Relaxed structures from a DFT study of these cases:
- Al on In's site with added H near the interface of amorphous HfO2 on amorphous In3GaZn2O8
- Al on In's site near the interface of amorphous HfO2 on amorphous In3GaZn2O8

They can include metastable forms and reference structures, such as a clean host or a free molecule. Learned potentials proposed many of the starting structures, and made any amorphous part.

A periodic cell (AlGa10HHf40In29O160Zn20, charge +1), relaxed in r2SCAN:
261
Lattice="11 0 0 0 11 0 0 0 26.6804" pbc="T T T"
O 7.902 0.958 0.022
In 1.727 9.239 0.253
O 4.358 5.748 0.358
O 5.052 0.031 0.525
Ga 0.854 4.09 0.741
O 3.488 8.293 0.752
O 10.531 5.402 0.941
In 9.626 1.837 0.951
Zn 5.097 1.899 1.055
O 0.424 7.783 1.141
O 7.036 5.346 1.448
Zn 6.936 7.432 1.457
O 7.413 9.642 1.495
O 8.888 7.348 1.665
In 9.621 9.401 1.802
In 1.913 0.936 1.919
O 0.711 10.213 1.915
O 0.635 2.632 1.966
O 1.962 5.077 1.986
In 4.877 9.544 1.973
In 3.675 6.58 2.112
Zn 7.219 0.46 2.185
O 3.581 2.16 2.378
Zn 5.95 4.164 2.446
In 8.912 5.252 2.358
Ga 0.736 6.465 2.424
O 9.23 0.41 2.498
O 6.42 2.322 2.511
O 9.138 3.182 2.776
O 5.394 7.655 2.805
O 3.128 10.434 2.978
Zn 3.103 3.873 3.07
O 2.114 7.349 3.338
O 4.627 5.074 3.472
O 5.797 10.789 3.517
O 10.577 5.832 3.708
In 1.534 9.269 3.731
Zn 4.235 0.898 3.83
O 10.274 9.079 3.916
Zn 7.714 2.415 3.982
In 10.996 3.32 3.955
O 0.643 1.25 4.328
O 7.956 5.626 4.279
In 9.893 0.101 4.541
In 5.778 6.611 4.682
In 9.251 7.368 4.672
O 2.096 3.836 4.804
O 7.29 8.126 4.896
O 7.993 0.721 5.003
H 2.574 3.017 5.135
In 6.637 9.993 5.295
O 3.376 1.541 5.423
O 7.096 3.119 5.709
O 9.906 3.557 5.666
O 3.798 6.961 5.764
O 1.807 9.37 5.824
Ga 8.129 4.643 5.878
O 4.673 9.898 6.182
In 1.422 1.01 6.281
In 2.58 5.332 6.363
O 6.376 5.565 6.377
Ga 3.38 8.592 6.529
O 9.926 7.796 6.583
O 10.555 10.954 6.585
Ga 4.245 0.607 6.803
Zn 5.542 3.677 6.92
In 7.638 1.452 7.057
Zn 0.26 9.095 7.071
O 7.4 10.375 7.213
O 0.77 5.053 7.304
O 5.559 1.682 7.39
Al 10.456 3.728 7.414
O 8.982 5.105 7.47
O 3.862 4.335 7.563
O 2.744 0.472 7.831
O 0.734 2.339 7.845
O 9.172 2.462 8.023
Ga 9.137 6.891 7.956
Zn 6.232 6.126 8.177
O 3.06 8.311 8.32
In 10.301 0.569 8.618
O 7.538 7.488 8.722
O 6.364 4.151 8.828
O 0.577 9.759 8.914
Zn 0.82 5.571 9.149
In 7.067 9.622 9.084
O 10.394 6.983 9.295
Zn 5.469 1.358 9.443
Zn 2.003 2.158 9.375
In 2.743 10.1 9.433
O 5.007 10.453 9.549
O 7.369 1.327 9.566
In 8.135 3.496 9.694
In 4.37 4.431 9.681
O 9.083 10.052 9.712
O 10.228 4.344 9.797
O 5.144 6.462 9.788
O 3.963 2.429 9.854
O 2.495 5.469 10.085
In 3.295 7.393 10.248
Ga 10.585 8.761 10.285
O 10.424 1.272 10.526
O 2.237 0.597 10.714
Ga 9.757 5.992 10.909
O 1.231 7.783 10.867
O 7.99 5.301 11.143
In 6.875 7.06 11.051
O 6.633 9.105 11.111
In 8.497 0.645 11.215
O 1.659 3.048 11.204
O 9.132 7.726 11.337
O 3.489 9.126 11.407
Ga 5.106 10.079 11.548
O 8.51 2.773 11.709
In 10.626 3.088 11.672
Zn 0.734 0.401 11.873
In 3.55 1.933 11.924
O 4.084 4.134 12.023
O 10.843 9.695 12.066
O 5.415 0.879 12.161
In 2.066 4.866 12.152
O 10.858 5.269 12.233
O 5.415 6.795 12.579
Zn 8.087 4.237 12.928
In 1.369 8.342 12.853
O 8.035 10.752 12.985
In 9.136 8.857 13.111
O 10.787 1.521 13.172
Ga 5.026 5.148 13.229
O 2.268 6.477 13.488
O 2.591 0.994 13.554
O 5.154 9.853 13.62
O 6.405 4.073 13.751
O 10.674 7.567 13.946
O 1.217 3.898 13.953
Zn 5.84 8.045 14.005
O 7.72 7.832 14.137
Hf 6.345 0.407 14.198
O 9.25 4.652 14.413
Hf 0.072 5.659 14.424
Zn 3.371 10.385 14.374
Zn 9.766 0.74 14.717
Hf 1.179 2.033 14.71
O 2.264 8.774 14.731
O 4.344 5.297 14.977
O 5.207 1.932 15.059
O 8.06 0.4 15.39
Hf 3.13 6.948 15.406
O 0.473 10.945 15.382
Zn 8.335 6.757 15.551
O 10.423 2.432 15.693
Hf 5.848 3.903 15.735
O 4.881 7.978 15.693
O 1.53 5.83 15.984
O 2.466 2.414 16.232
O 5.819 10.754 16.153
O 7.511 2.8 16.35
O 10.031 5.987 16.288
O 3.091 10.763 16.314
Hf 9.258 3.908 16.422
O 7.003 5.444 16.354
Hf 1.353 9.747 16.677
Hf 4.346 1.24 16.834
O 7.634 7.935 17.073
Hf 5.809 8.941 17.205
Hf 7.795 0.927 17.317
O 4.715 3.405 17.323
O 2.505 7.843 17.34
O 10.802 8.309 17.4
O 0.103 4.106 17.635
Hf 0.638 6.444 17.725
O 9.489 10.687 17.662
Hf 1.981 3.33 17.923
O 8.612 4.641 18.233
O 5.946 1.28 18.306
O 9.215 2.062 18.299
Hf 7.079 6.027 18.334
Hf 9.032 8.818 18.343
O 5.293 7.385 18.427
O 4.492 9.901 18.541
O 7.227 10.042 18.521
O 1.286 10.674 18.489
O 3.359 1.916 18.678
O 2.182 5.165 18.777
O 0.881 2.131 19.146
Hf 10.471 0.558 19.251
Hf 3.584 8.145 19.345
Hf 5.238 3.012 19.425
O 5.976 4.83 19.352
Hf 10.025 3.668 19.454
O 10.666 5.863 19.544
O 8.341 7.186 19.5
O 1.457 7.704 19.753
O 10 9.487 20.018
Hf 5.911 10.713 20.042
Hf 2.502 0.669 20.074
O 6.813 2.429 20.511
O 4.513 1.039 20.726
O 9.815 1.933 20.745
Hf 1.517 5.77 20.674
O 3.612 6.608 20.686
O 2.72 9.694 20.732
O 8.709 4.504 20.77
O 5.11 9.057 20.932
O 0.645 0.179 21.02
O 4.293 3.694 21.144
O 0.478 3.984 21.068
Hf 9.287 6.354 21.152
Hf 0.703 9.072 21.202
O 7.347 10.681 21.397
O 2.304 1.922 21.715
O 0.093 6.979 21.919
Hf 7.473 3.468 21.998
Hf 0.327 2.139 22.081
O 8.024 7.627 22.109
Hf 4.403 5.491 22.207
O 6.417 5.203 22.399
Hf 4.147 2.147 22.641
O 2.265 5.628 22.565
Hf 3.914 9.127 22.575
Hf 8.204 9.541 22.676
O 1.964 8.559 22.834
O 10.216 9.416 22.819
O 4.201 0.024 23.119
O 8.863 5.388 23.125
O 6.183 2.357 23.282
O 8.871 2.622 23.313
O 4.813 7.368 23.298
O 4.039 4.056 23.63
O 0.614 0.665 23.745
O 0.43 3.24 23.834
Hf 7.26 6.593 23.809
Hf 1.355 6.866 23.835
O 7.277 8.653 24.287
O 8.608 10.93 24.296
O 3.214 1.832 24.561
Hf 9.727 4.202 24.551
Hf 7.508 1.724 24.71
Hf 10.506 10.257 24.702
O 6.135 0.184 24.943
O 10.938 5.904 24.934
O 3.734 9.196 24.878
O 5.762 5.788 25.015
O 2.809 6.308 25.083
Hf 4.13 0.115 25.251
Hf 1.186 1.901 25.269
O 0.574 8.5 25.255
O 8.396 6.284 25.537
O 8.087 3.498 25.564
Hf 3.89 4.325 25.596
Hf 4.497 7.385 25.589
Hf 7.286 9.877 26.079
O 10.843 0.584 26.224
O 10.633 3.134 26.236
O 5.341 3.16 26.332
O 2.208 3.499 26.314
Zn 6.806 4.727 26.317
O 9.296 9.148 26.252
Hf 10.041 7.111 26.367
O 2.382 0.3 26.509
O 6.044 8.288 26.58

A periodic cell (AlGa10HHf40In29O160Zn20, charge +1), relaxed in HSE06:
261
Lattice="11 0 0 0 11 0 0 0 26.6804" pbc="T T T"
O 4.351 5.786 0.348
In 1.722 9.229 0.275
O 5.049 0.032 0.546
O 3.485 8.288 0.748
Ga 0.832 4.053 0.759
O 10.514 5.384 0.946
In 9.683 1.793 0.962
Zn 5.061 1.888 1.108
O 0.425 7.77 1.145
Zn 6.924 7.416 1.433
O 7.037 5.319 1.457
O 7.435 9.668 1.484
O 8.877 7.359 1.645
In 9.611 9.409 1.816
In 1.91 0.939 1.894
O 0.586 2.559 1.896
O 0.692 10.21 1.918
O 1.956 5.041 1.967
In 4.854 9.526 1.971
In 3.679 6.532 2.129
Zn 7.205 0.435 2.255
O 3.557 2.148 2.429
Zn 5.902 4.142 2.424
In 8.899 5.268 2.37
Ga 0.748 6.428 2.406
O 9.223 0.423 2.506
O 6.452 2.307 2.506
O 5.404 7.634 2.78
O 9.187 3.242 2.901
O 3.098 10.41 2.936
Zn 3.008 3.804 3.252
O 2.123 7.325 3.302
O 4.605 5.042 3.487
O 5.75 10.739 3.551
O 10.538 5.913 3.695
In 1.532 9.233 3.699
Zn 4.167 0.848 3.866
O 10.256 9.13 3.933
Zn 7.721 2.434 3.986
In 10.957 3.487 4.109
O 7.964 5.646 4.313
O 0.562 1.422 4.378
In 9.925 0.17 4.542
In 5.833 6.597 4.668
In 9.243 7.409 4.658
O 1.873 4.016 4.777
O 7.298 8.14 4.916
O 7.979 0.688 4.978
In 6.585 9.971 5.327
O 3.368 1.41 5.48
O 7.09 3.119 5.717
O 3.942 6.98 5.693
O 1.818 9.193 5.744
O 9.899 3.693 5.887
Ga 8.137 4.653 5.923
In 2.724 5.321 6.107
In 1.413 1.429 6.293
O 4.678 9.826 6.327
O 6.385 5.541 6.386
Ga 3.364 8.511 6.53
O 10.641 0.064 6.574
O 10.024 7.717 6.565
H 0.448 6.433 6.815
Ga 4.12 0.507 6.894
Zn 5.506 3.635 6.902
In 7.543 1.421 6.971
Zn 0.306 9.191 6.955
O 7.421 10.355 7.227
O 1.115 5.908 7.286
O 5.494 1.609 7.385
O 3.825 4.347 7.494
O 8.912 5.153 7.567
Al 10.197 3.67 7.756
O 2.584 0.467 7.904
O 0.728 2.635 7.874
Ga 9.143 6.939 7.968
O 9.039 2.279 8.067
Zn 6.283 6.083 8.191
O 2.893 8.204 8.289
In 10.155 0.429 8.589
O 7.545 7.517 8.709
O 6.291 4.087 8.819
O 0.433 9.703 8.866
Zn 1.527 6.851 9.031
In 6.959 9.615 9.078
Zn 1.996 2.048 9.337
O 10.422 6.961 9.294
Zn 5.373 1.33 9.408
In 2.615 9.874 9.511
In 4.277 4.473 9.574
O 4.948 10.41 9.568
O 7.254 1.259 9.702
O 10.019 4.142 9.657
O 8.972 9.994 9.748
In 7.95 3.359 9.787
O 3.926 2.465 9.851
O 5.259 6.428 9.851
O 2.641 5.686 10.223
Ga 10.476 8.751 10.283
O 10.375 1.162 10.483
O 2.24 0.493 10.714
Ga 9.794 5.839 10.724
O 1.284 8.024 10.729
In 7.002 7.026 11.017
O 1.615 2.99 11.148
O 8.01 5.223 11.128
O 6.572 9.04 11.112
In 3.77 7.201 11.155
In 8.462 0.567 11.253
O 9.136 7.62 11.314
In 10.584 2.996 11.544
O 3.519 9.169 11.543
Ga 5.125 10.129 11.554
Zn 0.713 0.359 11.845
O 8.491 2.683 11.766
In 3.524 1.917 11.888
O 4.023 4.08 12.065
In 2.002 4.798 12.083
O 10.833 5.172 12.119
O 10.765 9.666 12.086
O 5.396 0.887 12.2
O 5.404 6.742 12.547
In 1.311 8.322 12.794
Zn 8.034 4.186 12.917
O 8.01 10.656 13.005
O 10.813 1.513 13.141
O 2.603 6.595 13.133
In 9.104 8.768 13.083
Ga 4.945 5.087 13.265
O 2.608 1.01 13.54
O 5.19 9.853 13.657
O 6.365 4.085 13.783
O 10.688 7.456 13.831
O 1.23 3.935 13.925
Zn 5.86 8.047 13.992
O 7.716 7.706 14.08
Hf 6.35 0.413 14.216
Zn 3.359 10.376 14.329
O 9.177 4.582 14.415
Hf 10.952 5.556 14.37
O 2.229 8.764 14.645
Zn 9.8 0.742 14.717
Hf 1.196 2.037 14.674
O 4.304 5.3 15
O 5.202 1.921 15.095
O 8.075 0.458 15.372
Hf 3.123 7 15.352
O 0.502 10.957 15.384
Zn 8.275 6.713 15.58
O 10.453 2.455 15.652
O 4.885 7.978 15.677
Hf 5.814 3.897 15.77
O 1.47 5.91 15.803
O 2.459 2.38 16.225
O 9.998 5.941 16.243
O 5.869 10.763 16.18
O 3.122 10.716 16.285
O 7.478 2.805 16.38
Hf 9.248 3.86 16.447
O 6.944 5.445 16.391
Hf 1.37 9.741 16.683
Hf 4.341 1.212 16.851
O 7.639 7.94 17.064
O 2.47 7.825 17.246
Hf 5.809 8.935 17.209
Hf 7.783 0.918 17.311
O 4.666 3.391 17.341
O 10.792 8.289 17.38
O 0.137 4.12 17.599
Hf 0.643 6.415 17.638
O 9.468 10.691 17.667
Hf 2.016 3.319 17.91
O 9.248 2.091 18.23
O 8.633 4.663 18.224
O 5.947 1.272 18.324
Hf 9.041 8.813 18.348
Hf 7.077 6.024 18.358
O 5.309 7.393 18.437
O 4.496 9.899 18.532
O 7.22 10.027 18.524
O 1.29 10.68 18.474
O 3.364 1.893 18.68
O 2.182 5.189 18.707
O 0.898 2.142 19.125
Hf 10.487 0.575 19.227
O 5.981 4.809 19.339
Hf 10.054 3.689 19.438
Hf 3.636 8.154 19.421
Hf 5.244 2.995 19.452
O 10.693 5.892 19.509
O 8.346 7.195 19.504
O 1.526 7.735 19.763
O 10.026 9.495 19.998
Hf 5.9 10.701 20.037
Hf 2.501 0.684 20.095
O 6.827 2.438 20.519
Hf 1.538 5.791 20.638
O 4.518 1.038 20.731
O 9.832 1.953 20.699
O 8.724 4.509 20.748
O 3.638 6.557 20.668
O 2.721 9.728 20.76
O 5.068 9.028 20.912
O 0.638 0.198 21.001
O 0.494 4 21.032
Hf 9.308 6.354 21.144
O 4.312 3.687 21.166
Hf 0.714 9.084 21.198
O 7.319 10.634 21.396
O 2.307 1.928 21.725
O 0.117 6.988 21.887
Hf 7.488 3.486 22.002
Hf 0.323 2.154 22.073
O 8.048 7.614 22.111
Hf 4.401 5.489 22.242
O 6.42 5.209 22.408
O 2.264 5.636 22.542
Hf 3.908 9.142 22.611
Hf 4.161 2.148 22.663
Hf 8.217 9.526 22.676
O 1.969 8.566 22.837
O 10.232 9.406 22.805
O 4.225 0.035 23.134
O 8.872 5.378 23.096
O 6.203 2.356 23.272
O 8.9 2.618 23.283
O 4.802 7.376 23.284
O 0.601 0.679 23.722
O 4.046 4.048 23.653
O 0.432 3.252 23.816
Hf 7.28 6.587 23.814
Hf 1.361 6.864 23.828
O 7.297 8.646 24.281
O 8.629 10.908 24.273
O 3.216 1.819 24.571
Hf 9.726 4.215 24.553
Hf 7.549 1.708 24.684
Hf 10.529 10.247 24.693
O 10.947 5.913 24.928
O 3.757 9.205 24.864
O 6.153 0.2 24.964
O 5.771 5.815 25.019
O 2.824 6.312 25.059
Hf 1.178 1.91 25.249
Hf 4.143 0.118 25.273
O 0.596 8.501 25.259
O 8.039 3.519 25.483
O 8.427 6.263 25.515
Hf 3.853 4.352 25.617
Hf 4.505 7.399 25.603
Hf 7.318 9.893 26.081
O 10.87 0.571 26.196
O 10.592 3.126 26.206
O 9.318 9.147 26.247
O 2.167 3.513 26.279
Zn 6.777 4.702 26.322
O 5.273 3.216 26.435
Hf 10.05 7.109 26.378
O 2.39 0.276 26.512
O 6.056 8.315 26.571
O 7.971 0.971 26.654
